Cu3InSe4 (I-42m)

The starting structure is a guess, made by putting other elements into another crystal's structure, and relaxing or resizing it with learned potentials.

How was it computed?
We optimised the atoms and lattice with plane-wave r2SCAN in our DFT code, keeping the symmetry. We then ran the hybrid HSE06 (our DFT code) on the result. For comparison we relaxed it with PBEsol (our DFT code) and the machine-learned potential SevenNet-0.

Computing times, on virtual CPUs of a shared AMD EPYC server
Method | k-points | One run
r2SCAN (our DFT code) | 9×9×9 | 2.7 min on 1 CPU
r2SCAN (VASP) | 9×9×9 | not given
PBEsol (our DFT code) | 9×9×9 | 93 s on 1 CPU
r2SCAN+D4 (our DFT code) | 9×9×9 | 94 s on 1 CPU
HSE06 (our DFT code) | 9×9×9 | 90 s on 16 CPUs
HISS (our DFT code) | 9×9×9 | 72 s on 16 CPUs
SevenNet-0 | n/a | under 1 s on 1 CPU
One run is the wall time to compute the 8-atom cell from scratch, at fixed geometry with those k-points, plus any analysis of its bands, orbitals and charges, which differs between methods.

HSE06 tends to make a metal's bands too wide and its moments too large, so a GGA is often nearer to measurement. The density of states is a broadened average over interpolated bands, and can be 20% or more from the value at the Fermi level itself.

Where are the atoms?
The crystal is tetragonal, I-42m (No. 121), with a = 5.638 Å, c = 11.197 Å. Its sites are Cu 2a (0, 0, 0), 4d (0, 1/2, 1/4); Se 8i (0.268, 0.268, 0.3665); In 2b (0, 0, 1/2).

What does the calculation predict?
Property | Method and value
Formation energy (eV/atom) | r2SCAN gives −0.384, PBEsol gives −0.268, SevenNet-0 gives −0.289
Volume per atom (Å³) | r2SCAN gives 22.24, PBEsol gives 21.73, SevenNet-0 gives 23.16
Bulk modulus (GPa) | PBEsol gives 72, SevenNet-0 gives 59
Density of states at E_F (states/eV per atom) | r2SCAN gives 0.65, HSE06 gives 0.53, PBEsol gives 0.61
Shear modulus (GPa) | PBEsol gives 16, SevenNet-0 gives 13
Debye temperature from elasticity (K) | PBEsol gives 199, SevenNet-0 gives 178
Highest phonon at Γ (cm⁻¹) | PBEsol gives 230, SevenNet-0 gives 189

It has no band gap in r2SCAN, and the states at the Fermi level are mainly Se p and Cu d. It has none in HSE06 or HISS either.

What is known of its stability?
At 0 K, PBEsol finds no imaginary vibration at the zone centre.